Relaxed crystal structures

Sc4C2As (Cmcm), relaxed in r2SCAN:
{"group": "Cmcm", "cell": {"a": 3.494, "b": 11.178, "c": 11.552}, "sites": [["Sc", "4a", 0, 0, 0], ["Sc", "4c", 0, 0.4307, 0.25], ["Sc", "8f", 0, 0.2626, 0.606], ["C", "8f", 0, 0.3656, 0.0599], ["As", "4c", 0, 0.1117, 0.25]]}

Sc4C2As (R-3m), relaxed in r2SCAN:
{"group": "R-3m", "cell": {"a": 3.415, "c": 35.568}, "sites": [["As", "3a", 0, 0, 0], ["Sc", "6c", 0, 0, 0.1215], ["Sc", "6c", 0, 0, 0.3866], ["C", "6c", 0, 0, 0.2428]]}

Sc4C2As (Cmcm), relaxed in PBEsol:
{"group": "Cmcm", "cell": {"a": 3.464, "b": 11.047, "c": 11.453}, "sites": [["Sc", "4a", 0, 0, 0], ["Sc", "4c", 0, 0.4315, 0.25], ["Sc", "8f", 0, 0.263, 0.6059], ["C", "8f", 0, 0.366, 0.0605], ["As", "4c", 0, 0.1129, 0.25]]}

Sc2Ni2Ge3 (Cmcm), relaxed in r2SCAN:
{"group": "Cmcm", "cell": {"a": 3.936, "b": 17.034, "c": 6.56}, "sites": [["Sc", "4c", 0, 0.0503, 0.25], ["Sc", "4c", 0, 0.8417, 0.25], ["Ni", "8f", 0, 0.3009, 0.5532], ["Ge", "4c", 0, 0.2224, 0.25], ["Ge", "8f", 0, 0.4317, 0.0582]]}

ScMg2Al (Pmmm), relaxed in r2SCAN:
{"group": "Pmmm", "cell": {"a": 4.016, "b": 4.441, "c": 4.601}, "sites": [["Sc", "1a", 0, 0, 0], ["Mg", "1d", 0.5, 0, 0.5], ["Mg", "1g", 0, 0.5, 0.5], ["Al", "1f", 0.5, 0.5, 0]]}
